Relaxed structures from a DFT study of a regular Si atom (as a self-trapping site) near the interface of monoclinic HfO2(001) on amorphous SiO2

They can include metastable forms and reference structures, such as a clean host or a free molecule. Learned potentials proposed many of the starting structures, and made any amorphous part.

A periodic cell (Hf50O178Si39, charge +1, net moment 1 μB), relaxed in r2SCAN:
267
Lattice="11.4649 0 0 0.1224 11.5557 0 0 0 26.6217" pbc="T T T"
O 0.536 4.074 0.048
O 10.488 1.832 0.1
O 2.883 8.637 0.094
O 7.936 8.832 0.11
O 3.444 11.311 0.092
O 1.177 6.728 0.205
O 6.14 4.153 0.298
O 2.78 2.285 0.513
O 9.646 5.289 0.534
O 0.589 9.303 0.515
O 7.45 0.242 0.625
Hf 5.677 11.393 0.669
O 5.461 6.995 0.76
Hf 3.548 6.77 0.939
Hf 9.994 9.01 0.968
Hf 0.778 2.226 1.213
Hf 7.751 4.487 1.229
Hf 9.123 0.78 1.394
Hf 4.716 3.183 1.375
Hf 2.404 10.09 1.55
Hf 0.132 5.577 1.575
Hf 6.821 7.987 1.671
O 1.185 0.303 1.778
O 8.3 2.682 1.803
O 3.598 4.89 1.75
O 5.841 9.719 1.886
O 10.632 7.349 2.005
O 5.468 1.443 2.364
O 10.13 10.684 2.404
O 0.91 3.766 2.54
O 7.748 6.159 2.461
O 3.285 8.344 2.574
O 10.81 1.743 2.737
O 8.612 8.665 2.721
O 6.292 4.02 2.818
O 1.667 6.269 2.831
O 3.85 10.959 2.787
O 3.54 2.845 3.236
O 10.329 5.111 3.237
O 8.142 0.553 3.287
O 1.249 9.729 3.29
O 5.892 7.575 3.502
Hf 0.329 11.549 3.648
Hf 7.137 2.286 3.671
Hf 2.615 4.61 3.689
Hf 9.492 6.963 3.701
Hf 4.83 9.339 3.744
Hf 3.971 1.046 4.022
Hf 10.854 3.345 4.143
Hf 1.769 7.923 4.132
Hf 8.665 10.294 4.089
Hf 6.317 5.681 4.16
O 1.933 0.781 4.41
O 8.849 3.035 4.502
O 4.317 5.39 4.471
O 6.649 10.031 4.453
O 11.223 7.555 4.571
O 5.862 1.302 5.036
O 1.303 3.621 5.102
O 8.217 5.917 5.117
O 10.547 10.534 5.056
O 3.646 8.235 5.168
O 11.142 1.456 5.335
O 6.592 3.769 5.382
O 2.057 6.061 5.423
O 8.937 8.375 5.371
O 4.363 10.706 5.361
O 3.592 2.024 5.917
O 8.278 11.284 5.934
O 10.492 4.37 5.968
O 1.367 8.939 5.966
O 5.955 6.571 6.061
Hf 1.588 1.723 6.273
Hf 8.473 4.049 6.335
Hf 10.841 8.61 6.338
Hf 6.278 10.95 6.289
Hf 3.929 6.344 6.363
Hf 9.9 0.409 6.7
Hf 5.322 2.731 6.702
Hf 0.764 5.047 6.776
Hf 7.698 7.335 6.777
Hf 3.113 9.641 6.751
O 2.118 11.419 7.043
O 8.965 2.23 7.129
O 4.352 4.512 7.132
O 6.694 9.102 7.095
O 11.309 6.84 7.24
O 6.212 1.036 7.66
O 1.65 3.343 7.712
O 10.884 10.268 7.66
O 8.569 5.644 7.777
O 3.996 7.934 7.779
O 0.094 1.288 7.947
O 4.777 10.508 7.944
O 7.008 3.621 7.994
O 2.439 5.903 8.047
O 9.346 8.191 8.02
O 8.834 0.086 8.521
O 4.29 2.419 8.551
O 11.158 4.699 8.648
O 2.039 9.296 8.599
O 6.663 7.028 8.703
Hf 7.91 1.869 8.896
Hf 5.666 8.794 8.936
Hf 1.077 11.111 8.871
Hf 3.322 4.177 8.951
Hf 10.227 6.51 9.061
Hf 4.706 0.586 9.281
Hf 9.379 9.829 9.338
Hf 0.153 2.874 9.364
Hf 7.098 5.192 9.427
Hf 2.48 7.495 9.43
O 2.705 0.254 9.652
O 7.389 9.563 9.697
O 9.633 2.435 9.881
O 5.073 4.894 9.863
O 0.506 7.117 9.937
O 11.27 10.097 10.231
O 6.59 0.837 10.256
O 2.039 3.12 10.294
O 8.96 5.382 10.414
O 4.393 7.723 10.425
O 0.457 0.969 10.534
O 7.325 3.292 10.535
O 5.148 10.214 10.52
O 2.783 5.574 10.645
O 9.632 7.944 10.703
O 4.319 1.577 11.098
O 8.971 10.97 11.12
O 2.094 8.771 11.192
O 11.276 3.797 11.3
Hf 2.315 1.159 11.52
O 6.698 6.089 11.536
Hf 9.217 3.635 11.598
Hf 4.704 5.905 11.635
Hf 7.075 10.483 11.578
Hf 11.472 8.351 11.691
Hf 10.609 0.034 11.844
Hf 6.131 2.201 11.793
Hf 1.61 4.485 11.983
Hf 3.96 9.44 11.953
O 7.471 8.754 12.335
O 2.995 11.054 12.299
Hf 8.376 7.038 12.361
O 4.966 3.833 12.508
O 1.535 7.241 12.602
O 10.937 9.899 12.747
O 9.635 1.67 12.823
O 7.208 0.685 12.881
O 2.53 2.837 12.867
O 7.608 3.095 13.048
O 0.714 0.663 13.138
O 9.422 4.941 13.09
O 10.455 7.149 13.134
O 4.112 7.708 13.08
O 5.468 10.501 13.091
O 3.219 5.446 13.225
O 0.594 5.086 13.55
O 4.768 1.555 13.64
Si 3.991 3.038 13.57
Si 2.773 6.95 13.646
Si 8.238 1.727 13.666
Si 10.614 5.68 13.913
Si 5.05 0.015 14.279
O 8.083 6.93 14.337
O 1.591 9.84 14.283
Si 0.845 11.314 14.478
O 3.85 3.528 15.053
O 2.324 7.427 15.122
O 3.947 10.963 15.093
O 10.81 11.072 15.092
O 8.189 1.699 15.285
O 6.164 0.222 15.407
O 10.49 5.425 15.505
O 8.949 9.145 15.493
Si 1.588 8.819 15.559
O 1.576 0.46 15.686
Si 8.235 7.688 15.742
O 11.495 8.645 15.924
Si 10.333 9.796 15.994
Si 6.883 1.39 16.255
Si 2.915 11.133 16.318
O 5.966 2.732 16.408
O 6.78 7.861 16.396
Si 4.585 3.599 16.486
O 4.775 5.178 16.743
O 2.393 9.634 16.719
O 9.069 6.926 16.933
Si 10.298 5.887 17.053
O 3.519 3 17.527
O 10.189 10.308 17.5
O 3.465 0.35 17.55
O 0.187 6.608 17.563
O 4.586 7.729 17.638
O 7.198 0.803 17.723
Si 6.101 8.328 17.773
O 6.342 9.915 17.849
Si 4.218 6.166 17.912
O 2.642 6.003 18.112
O 10.042 4.716 18.187
Si 3.092 1.704 18.379
O 1.515 1.678 18.685
Si 7.03 11.089 18.727
Si 1.23 6.389 18.774
Si 10.058 10.582 19.075
O 5.006 5.666 19.229
O 6.673 7.704 19.171
O 10.745 0.371 19.433
O 8.464 10.7 19.392
O 1.371 7.737 19.633
O 3.991 1.749 19.701
Si 10.727 4.396 19.662
O 0.672 5.196 19.708
Si 0.387 1.469 19.836
O 11.027 2.843 19.941
O 10.757 9.377 19.907
O 5.926 11.37 19.869
Si 6.162 6.439 20.044
O 7.402 5.461 20.316
Si 0.742 8.931 20.494
O 1.817 10.155 20.456
Si 4.822 0.791 20.695
O 9.811 4.867 20.914
O 1.174 1.026 21.205
O 5.862 1.704 21.514
Si 8.346 5.013 21.55
O 5.476 6.822 21.472
O 3.672 0.016 21.57
Si 2.189 11.263 21.595
O 5.233 4.188 21.966
O 0.562 8.487 22.046
O 7.765 3.593 22.142
Si 6.263 3 22.367
Si 5.041 5.692 22.549
O 8.313 6.181 22.7
O 1.703 10.627 23.03
O 3.549 5.818 23.094
Si 0.749 9.335 23.409
O 6.005 5.811 23.846
O 6.065 2.481 23.901
Si 7.396 6.585 23.993
O 10.773 9.794 23.96
O 10.124 0.689 24.327
O 7.115 8.149 24.257
O 11.241 2.974 24.409
O 1.707 4.68 24.354
Si 3.221 5.168 24.549
O 8.274 10.403 24.5
O 3.532 1.419 24.584
O 1.344 8.404 24.593
O 10.704 5.489 24.757
Si 9.803 10.754 24.801
Si 4.81 2.423 24.894
O 4.133 3.878 24.938
Si 0.333 4.349 25.057
Si 11.089 1.602 25.199
O 8.136 6.007 25.324
Si 7.27 9.398 25.29
O 1.123 1.06 25.674
O 3.454 6.218 25.7
O 5.936 10.182 25.714
Si 9.682 6.2 25.779
Si 2.759 1.081 25.972
O 10.137 7.711 26.008
Si 1.384 8.211 26.189
O 5.216 1.816 26.367
O 9.97 10.76 26.424

A periodic cell (Hf50O178Si39, charge +2), relaxed in r2SCAN:
267
Lattice="11.4649 0 0 0.1224 11.5557 0 0 0 26.6217" pbc="T T T"
O 0.543 4.068 0.048
O 10.491 1.829 0.099
O 2.891 8.629 0.102
O 7.941 8.827 0.111
O 3.445 11.302 0.099
O 1.183 6.724 0.208
O 6.136 4.142 0.295
O 2.787 2.274 0.521
O 9.657 5.283 0.542
O 0.597 9.298 0.52
O 7.454 0.233 0.631
Hf 5.682 11.384 0.655
O 5.466 6.977 0.777
Hf 3.55 6.761 0.939
Hf 10 9.005 0.963
Hf 0.783 2.221 1.208
Hf 7.751 4.485 1.217
Hf 9.13 0.776 1.389
Hf 4.716 3.174 1.369
Hf 0.138 5.574 1.571
Hf 2.408 10.083 1.552
Hf 6.825 7.986 1.666
O 1.187 0.295 1.785
O 8.298 2.679 1.801
O 3.593 4.878 1.755
O 5.835 9.712 1.886
O 10.64 7.348 2.01
O 5.472 1.441 2.369
O 10.137 10.682 2.412
O 0.916 3.762 2.542
O 7.756 6.155 2.46
O 3.289 8.339 2.585
O 10.814 1.742 2.736
O 8.616 8.664 2.721
O 6.295 4.021 2.814
O 1.67 6.269 2.838
O 3.85 10.954 2.799
O 10.338 5.11 3.244
O 8.151 0.551 3.291
O 3.547 2.84 3.252
O 1.257 9.724 3.311
O 5.906 7.576 3.511
Hf 0.331 11.542 3.644
Hf 7.137 2.28 3.657
Hf 2.618 4.604 3.683
Hf 9.497 6.958 3.692
Hf 4.833 9.331 3.741
Hf 3.974 1.038 4.022
Hf 10.858 3.339 4.133
Hf 6.323 5.677 4.147
Hf 1.773 7.914 4.137
Hf 8.671 10.291 4.083
O 1.936 0.779 4.417
O 8.85 3.035 4.498
O 4.321 5.396 4.465
O 6.652 10.037 4.451
O 11.226 7.556 4.579
O 5.864 1.294 5.041
O 1.305 3.606 5.108
O 8.219 5.912 5.117
O 10.554 10.521 5.066
O 3.65 8.225 5.18
O 11.14 1.449 5.333
O 6.589 3.763 5.377
O 2.057 6.046 5.427
O 8.934 8.37 5.372
O 4.36 10.688 5.374
O 3.597 1.996 5.945
O 8.284 11.277 5.939
O 10.495 4.364 5.971
O 1.38 8.902 6.017
O 5.961 6.558 6.069
Hf 1.59 1.709 6.267
Hf 8.474 4.048 6.316
Hf 3.938 6.34 6.347
Hf 10.842 8.607 6.334
Hf 6.283 10.951 6.278
Hf 9.906 0.41 6.69
Hf 5.33 2.728 6.694
Hf 0.764 5.035 6.763
Hf 7.7 7.335 6.765
Hf 3.126 9.631 6.762
O 2.092 11.381 7.04
O 8.969 2.233 7.127
O 4.334 4.499 7.123
O 6.684 9.097 7.093
O 11.306 6.828 7.245
O 6.219 1.034 7.664
O 1.656 3.34 7.718
O 10.892 10.267 7.674
O 8.57 5.649 7.775
O 3.998 7.919 7.792
O 0.095 1.289 7.946
O 4.777 10.509 7.949
O 7.01 3.627 7.985
O 2.434 5.904 8.049
O 9.352 8.194 8.019
O 8.842 0.099 8.517
O 4.337 2.438 8.581
O 11.171 4.698 8.666
O 6.665 7.035 8.718
O 2.096 9.303 8.734
Hf 7.912 1.877 8.884
Hf 3.317 4.155 8.934
Hf 5.671 8.799 8.927
Hf 1.083 11.103 8.873
Hf 10.227 6.502 9.044
Hf 4.716 0.584 9.273
Hf 9.383 9.847 9.311
Hf 0.152 2.86 9.356
Hf 7.104 5.191 9.405
Hf 2.473 7.438 9.412
O 2.702 0.339 9.589
O 7.399 9.592 9.673
O 9.63 2.435 9.891
O 5.059 4.919 9.851
O 0.487 7.164 9.959
O 6.601 0.85 10.261
O 2.048 3.087 10.295
O 11.274 10.078 10.252
O 8.958 5.378 10.399
O 0.455 0.958 10.53
O 7.315 3.305 10.53
O 4.358 7.75 10.463
O 5.175 10.223 10.513
O 2.749 5.561 10.644
O 9.569 7.956 10.709
O 4.327 1.519 11.135
O 8.984 10.987 11.105
O 11.28 3.759 11.32
Hf 2.322 1.131 11.5
O 6.685 6.077 11.546
O 2.08 8.475 11.534
Hf 7.098 10.519 11.548
Hf 9.212 3.652 11.593
Hf 4.704 5.886 11.617
Hf 11.319 8.394 11.688
Hf 6.136 2.211 11.791
Hf 10.602 0.078 11.855
Hf 1.612 4.429 11.969
Hf 4.081 9.434 12.001
O 2.877 10.893 12.092
O 7.385 8.761 12.313
Hf 8.313 7.054 12.382
O 4.939 3.832 12.492
O 1.635 7.442 12.495
O 9.639 1.685 12.845
O 10.877 9.938 12.766
O 7.212 0.703 12.885
O 2.526 2.808 12.885
O 7.613 3.113 13.044
O 0.74 0.656 13.139
O 9.448 4.977 13.069
O 4.161 7.709 13.149
O 5.459 10.547 13.091
O 3.186 5.471 13.192
O 10.412 7.224 13.162
O 0.631 5.288 13.438
Si 3.989 3.035 13.58
O 4.776 1.568 13.665
Si 8.236 1.746 13.68
Si 2.822 6.961 13.675
Si 10.622 5.738 13.893
Si 5.059 0.04 14.309
O 8.039 6.94 14.34
O 1.562 9.844 14.282
Si 0.828 11.322 14.492
O 3.863 3.58 15.042
O 2.244 7.417 15.094
O 3.922 10.982 15.061
O 10.79 11.094 15.099
O 8.177 1.716 15.295
O 6.168 0.219 15.435
O 10.541 5.435 15.475
O 8.932 9.151 15.48
Si 1.554 8.831 15.564
O 1.562 0.456 15.702
Si 8.225 7.694 15.75
O 11.469 8.671 15.943
Si 10.302 9.819 16.003
Si 6.881 1.401 16.281
Si 2.912 11.133 16.318
O 5.952 2.735 16.408
O 6.78 7.859 16.42
Si 4.579 3.612 16.494
O 2.405 9.623 16.702
O 4.779 5.186 16.765
O 9.087 6.915 16.9
Si 10.324 5.887 17.034
O 3.478 0.346 17.538
O 3.498 2.991 17.503
O 0.205 6.617 17.547
O 10.141 10.328 17.504
O 7.196 0.816 17.745
O 4.587 7.74 17.651
Si 6.102 8.338 17.795
Si 4.223 6.177 17.935
O 6.352 9.924 17.851
O 2.646 6.01 18.114
O 10.061 4.716 18.161
Si 3.092 1.698 18.374
O 1.517 1.652 18.679
Si 7.026 11.095 18.747
Si 1.234 6.4 18.773
Si 10.044 10.589 19.088
O 6.674 7.719 19.191
O 5.007 5.681 19.252
O 10.739 0.374 19.434
O 8.454 10.709 19.42
Si 10.731 4.399 19.648
O 1.372 7.75 19.625
O 3.998 1.755 19.687
O 0.67 5.208 19.702
Si 0.386 1.468 19.835
O 11.036 2.848 19.919
O 10.754 9.377 19.898
O 5.909 11.363 19.876
Si 6.168 6.451 20.065
O 7.407 5.47 20.323
Si 0.739 8.939 20.494
O 1.809 10.166 20.457
Si 4.815 0.797 20.698
O 9.811 4.864 20.897
O 1.165 1.035 21.209
O 5.861 1.708 21.509
Si 8.353 5.006 21.55
O 5.488 6.831 21.495
O 3.661 0.032 21.573
Si 2.18 11.272 21.599
O 5.242 4.191 21.968
O 0.56 8.491 22.045
O 7.771 3.585 22.136
Si 6.268 2.999 22.365
Si 5.05 5.691 22.56
O 8.325 6.162 22.713
O 1.698 10.631 23.034
O 3.556 5.815 23.101
Si 0.752 9.334 23.41
O 6.068 2.476 23.899
O 6.011 5.8 23.86
Si 7.404 6.57 24
O 10.776 9.783 23.972
O 10.131 0.682 24.327
O 7.129 8.136 24.259
O 11.248 2.968 24.408
O 1.709 4.683 24.355
O 8.277 10.401 24.504
O 3.535 1.406 24.586
Si 3.225 5.16 24.551
O 1.353 8.403 24.594
O 10.706 5.482 24.761
Si 9.807 10.75 24.803
Si 4.813 2.413 24.891
O 4.13 3.866 24.945
Si 0.337 4.344 25.055
Si 11.093 1.597 25.197
O 8.137 5.996 25.342
Si 7.277 9.389 25.285
O 1.127 1.059 25.686
O 3.463 6.206 25.707
O 5.94 10.169 25.712
Si 9.687 6.192 25.784
Si 2.764 1.073 25.974
O 10.142 7.703 26.014
Si 1.391 8.208 26.189
O 5.22 1.804 26.366
O 9.974 10.758 26.429

A periodic cell (Hf50O178Si39, charge -2), relaxed in r2SCAN:
267
Lattice="11.4649 0 0 0.1224 11.5557 0 0 0 26.6217" pbc="T T T"
O 10.497 1.835 0.105
O 0.526 4.088 0.055
O 2.865 8.652 0.087
O 7.923 8.831 0.102
O 3.451 11.33 0.077
O 1.154 6.736 0.188
O 6.165 4.178 0.302
O 2.769 2.306 0.501
O 9.631 5.306 0.509
O 0.572 9.319 0.513
O 7.446 0.251 0.622
Hf 5.668 11.412 0.717
O 5.43 7.023 0.762
Hf 3.52 6.787 0.975
Hf 9.98 9.023 0.986
Hf 0.775 2.24 1.239
Hf 7.764 4.493 1.259
Hf 9.114 0.793 1.417
Hf 4.738 3.204 1.405
Hf 0.124 5.589 1.594
Hf 2.404 10.108 1.556
O 3.61 4.897 1.736
Hf 6.809 7.983 1.688
O 1.19 0.324 1.764
O 8.314 2.689 1.804
O 5.854 9.73 1.882
O 10.615 7.355 1.985
O 5.472 1.445 2.357
O 10.125 10.691 2.39
O 0.909 3.779 2.548
O 7.742 6.17 2.462
O 3.29 8.363 2.555
O 10.81 1.75 2.741
O 8.606 8.675 2.712
O 6.293 4.017 2.824
O 1.691 6.283 2.787
O 3.865 10.979 2.76
O 3.553 2.866 3.234
O 10.322 5.122 3.224
O 8.141 0.568 3.285
O 1.249 9.749 3.26
O 5.889 7.589 3.501
Hf 0.212 0.015 3.67
Hf 7.141 2.302 3.716
Hf 2.612 4.627 3.712
Hf 9.484 6.981 3.723
Hf 4.835 9.361 3.76
Hf 3.969 1.062 4.051
Hf 1.776 7.939 4.136
Hf 8.661 10.306 4.112
Hf 10.854 3.361 4.184
Hf 6.314 5.69 4.2
O 1.935 0.798 4.396
O 6.649 10.048 4.442
O 8.851 3.046 4.504
O 4.318 5.396 4.461
O 11.225 7.568 4.537
O 5.865 1.327 5.034
O 10.548 10.566 5.038
O 1.317 3.645 5.101
O 8.227 5.937 5.115
O 3.647 8.263 5.143
O 11.15 1.48 5.337
O 4.372 10.744 5.336
O 6.6 3.79 5.389
O 2.057 6.088 5.387
O 8.947 8.402 5.353
O 3.593 2.038 5.917
O 1.355 8.985 5.891
O 8.274 11.303 5.923
O 10.495 4.377 5.966
O 5.952 6.582 6.058
Hf 1.585 1.747 6.314
Hf 10.846 8.621 6.345
Hf 6.27 10.97 6.312
Hf 8.471 4.063 6.381
Hf 3.913 6.335 6.402
Hf 9.901 0.42 6.733
Hf 3.099 9.66 6.746
Hf 5.303 2.775 6.762
Hf 0.785 5.064 6.822
Hf 7.69 7.357 6.809
O 2.142 11.461 7.03
O 8.972 2.241 7.13
O 4.355 4.526 7.128
O 6.698 9.131 7.07
O 11.302 6.855 7.2
O 10.877 10.27 7.637
O 6.205 1.04 7.665
O 1.621 3.33 7.72
O 4.002 7.957 7.741
O 8.569 5.653 7.776
O 4.77 10.524 7.93
O 0.086 1.265 7.951
O 7.013 3.62 7.998
O 2.426 5.909 8.006
O 9.343 8.206 7.998
O 1.976 9.317 8.447
O 8.822 0.082 8.516
O 4.298 2.442 8.589
O 11.155 4.726 8.632
O 6.707 7.083 8.683
Hf 7.897 1.876 8.918
Hf 1.088 11.103 8.888
Hf 5.649 8.813 8.96
Hf 3.317 4.21 9.102
Hf 10.221 6.539 9.077
Hf 4.714 0.591 9.316
Hf 0.146 2.889 9.381
Hf 2.497 7.564 9.433
Hf 9.371 9.815 9.366
Hf 7.085 5.236 9.492
O 2.72 0.227 9.67
O 5.083 5.044 9.725
O 7.379 9.569 9.7
O 9.621 2.408 9.874
O 0.466 7.223 9.867
O 11.249 10.121 10.209
O 6.613 0.837 10.263
O 1.997 3.074 10.3
O 9.019 5.393 10.44
O 4.414 7.802 10.366
O 0.465 0.953 10.548
O 7.311 3.298 10.538
O 5.154 10.258 10.528
O 2.587 5.834 10.599
O 9.62 7.955 10.685
O 2.111 8.89 11.038
O 4.342 1.575 11.124
O 8.967 10.941 11.144
O 11.271 3.794 11.257
O 6.731 5.999 11.48
Hf 2.325 1.144 11.551
Hf 9.251 3.631 11.591
Hf 4.573 5.746 11.598
Hf 7.056 10.443 11.606
Hf 0.118 8.297 11.695
Hf 6.154 2.19 11.826
Hf 10.749 11.536 11.834
Hf 3.862 9.393 11.881
Hf 1.722 4.486 11.952
Hf 8.374 6.976 12.309
O 7.492 8.712 12.323
O 3.057 11.092 12.385
O 5.096 3.792 12.671
O 11.007 9.858 12.748
O 9.674 1.605 12.842
O 1.421 7.263 12.828
O 7.225 0.642 12.904
O 2.578 2.767 12.893
O 7.657 3.044 13.054
O 9.41 4.855 13.139
O 10.429 7.039 13.06
O 4.044 7.723 13.051
O 5.492 10.439 13.116
O 0.715 0.643 13.152
O 3.183 5.436 13.265
Si 4.021 2.981 13.592
O 0.59 4.868 13.563
O 4.797 1.498 13.694
Si 8.275 1.677 13.657
Si 2.732 6.956 13.664
Si 10.674 5.587 13.856
O 8.045 6.887 14.318
O 1.637 9.838 14.33
Si 5.183 11.506 14.28
Si 0.868 11.295 14.478
O 3.823 3.457 15.088
O 10.839 11.037 15.119
O 2.436 7.432 15.213
O 3.985 10.914 15.161
O 8.207 1.661 15.29
O 6.177 0.169 15.431
O 10.529 5.437 15.487
O 8.981 9.089 15.475
Si 1.636 8.794 15.58
O 1.592 0.462 15.694
Si 8.232 7.644 15.698
O 11.532 8.601 15.928
Si 10.364 9.738 15.972
Si 6.892 1.358 16.234
Si 2.915 11.121 16.331
O 5.981 2.708 16.421
O 6.79 7.875 16.388
Si 4.599 3.574 16.477
O 4.785 5.161 16.733
O 2.369 9.645 16.779
O 9.033 6.875 16.922
Si 10.29 5.868 17.013
O 10.179 10.233 17.494
O 3.449 0.35 17.58
O 3.56 3.015 17.577
O 0.141 6.612 17.603
O 4.586 7.717 17.63
O 7.209 0.794 17.726
Si 6.101 8.319 17.754
Si 4.202 6.155 17.876
O 6.328 9.905 17.88
O 2.624 5.999 18.096
O 10.045 4.681 18.156
Si 3.096 1.712 18.384
O 1.513 1.724 18.686
Si 7.037 11.087 18.723
Si 1.214 6.368 18.768
Si 10.062 10.556 19.05
O 4.967 5.66 19.218
O 6.663 7.685 19.16
O 10.762 0.349 19.386
O 8.472 10.693 19.394
Si 10.712 4.375 19.632
O 3.968 1.74 19.731
O 0.669 5.156 19.697
O 1.365 7.697 19.662
Si 0.38 1.462 19.814
O 10.993 2.82 19.949
O 10.761 9.372 19.919
O 5.946 11.383 19.883
Si 6.131 6.426 20.021
O 7.363 5.435 20.294
Si 0.742 8.911 20.497
O 1.829 10.126 20.454
Si 4.822 0.788 20.703
O 9.787 4.866 20.877
O 1.169 1.003 21.181
O 5.847 1.71 21.533
Si 8.326 5.021 21.523
O 5.453 6.819 21.453
Si 2.189 11.247 21.584
O 3.797 11.55 21.573
O 5.216 4.194 21.976
O 7.751 3.607 22.14
O 0.557 8.482 22.053
Si 6.25 3.011 22.38
Si 5.028 5.703 22.55
O 8.294 6.214 22.648
O 1.698 10.626 23.02
O 3.541 5.839 23.104
Si 0.733 9.344 23.412
O 6.012 5.838 23.826
O 6.071 2.498 23.913
O 10.753 9.82 23.93
Si 7.4 6.623 23.963
O 7.102 8.182 24.237
O 10.118 0.706 24.328
O 11.234 2.986 24.419
O 1.712 4.671 24.361
O 8.263 10.418 24.494
O 3.537 1.452 24.586
Si 3.217 5.191 24.569
O 1.323 8.421 24.595
O 10.718 5.508 24.748
Si 9.792 10.769 24.802
Si 4.814 2.449 24.915
O 4.153 3.912 24.925
Si 0.333 4.36 25.071
Si 11.091 1.608 25.209
O 8.157 6.035 25.267
Si 7.255 9.421 25.301
O 1.128 1.052 25.637
O 3.437 6.245 25.709
O 5.927 10.21 25.718
Si 9.689 6.227 25.767
Si 2.756 1.101 25.974
O 10.134 7.74 25.984
Si 1.364 8.226 26.198
O 5.221 1.847 26.378
O 9.966 10.764 26.413
